Relaxed structures: In0.5625Ga0.4375As/In0.375Al0.25Ga0.375As on InP(001)

Each layer is strained to the substrate's lattice, and an alloy is one quasirandom cell.

A superlattice of the two layers (Al6As48Ga18In24), relaxed in r2SCAN:
96
Lattice="8.3226 0 0 0 8.3226 0 0 0 34.9597" pbc="T T T"
Ga 4.183 4.228 0.825
In 8.302 4.224 0.805
In 8.297 8.244 0.822
In 4.182 8.258 0.871
As 2.17 4.274 2.231
As 6.155 4.19 2.307
As 2.065 8.207 2.388
As 6.252 8.309 2.464
In 2.091 2.132 3.745
Ga 6.228 2.141 3.729
Ga 2.093 6.183 3.75
Ga 6.228 6.194 3.751
As 8.319 6.138 5.09
As 4.163 6.153 5.111
As 4.273 2.177 5.201
As 8.209 2.186 5.181
Ga 4.199 4.199 6.592
Ga 8.284 4.196 6.588
In 4.198 8.295 6.611
In 8.278 8.292 6.609
As 2.08 4.166 7.892
As 6.243 4.267 8.013
As 2.087 0.01 8.106
As 6.228 8.22 8.225
In 6.229 2.143 9.574
In 2.102 2.154 9.569
In 2.101 6.182 9.567
Ga 6.233 6.181 9.569
As 8.219 6.218 10.99
As 0.005 2.085 11.102
As 4.275 6.122 11.06
As 4.166 2.202 11.172
In 4.203 8.292 12.549
Ga 4.21 4.195 12.595
In 8.288 4.187 12.61
In 8.278 8.28 12.603
As 2.188 4.26 13.992
As 6.147 4.151 14.121
As 2.104 8.218 14.086
As 6.213 0.013 14.215
In 2.122 2.107 15.499
Ga 2.127 6.207 15.468
Ga 6.205 6.215 15.491
Ga 6.198 2.111 15.553
As 0.01 6.21 16.757
As 8.235 2.094 16.921
As 4.16 6.153 16.887
As 4.247 2.167 17.051
Al 4.179 4.221 18.405
In 8.311 4.216 18.433
In 4.175 8.261 18.443
In 8.307 8.251 18.39
As 2.2 4.269 19.856
As 6.13 4.285 19.888
As 2.065 8.217 19.975
As 6.256 8.202 20.005
In 2.117 2.116 21.358
In 6.207 2.116 21.361
Al 2.11 6.206 21.371
Ga 6.209 6.206 21.415
As 0.009 6.131 22.713
As 4.15 6.239 22.82
As 0.001 2.186 22.858
As 4.162 2.075 22.965
Ga 0.002 4.193 24.23
Ga 4.156 4.186 24.242
In 0.007 8.287 24.236
Ga 4.159 8.29 24.254
As 2.076 4.174 25.607
As 6.242 4.176 25.593
As 2.187 8.317 25.712
As 6.142 8.315 25.695
Al 2.107 2.114 27
Ga 6.207 2.116 27.001
Al 2.107 6.215 26.992
Ga 6.206 6.214 26.993
As 0 2.072 28.306
As 8.321 6.251 28.262
As 4.154 2.198 28.412
As 4.154 6.125 28.366
In 0.002 4.188 29.847
In 4.158 8.297 29.83
Al 4.162 4.191 29.869
In 8.322 8.295 29.883
As 6.148 4.243 31.311
As 2.179 4.256 31.321
As 2.106 8.231 31.434
As 6.213 8.24 31.421
In 2.125 2.115 32.842
In 6.197 2.113 32.844
Al 2.116 6.21 32.814
Ga 6.203 6.208 32.789
As 8.309 6.226 34.093
As 4.176 6.157 34.232
As 0 2.077 34.327
As 4.161 2.17 34.466
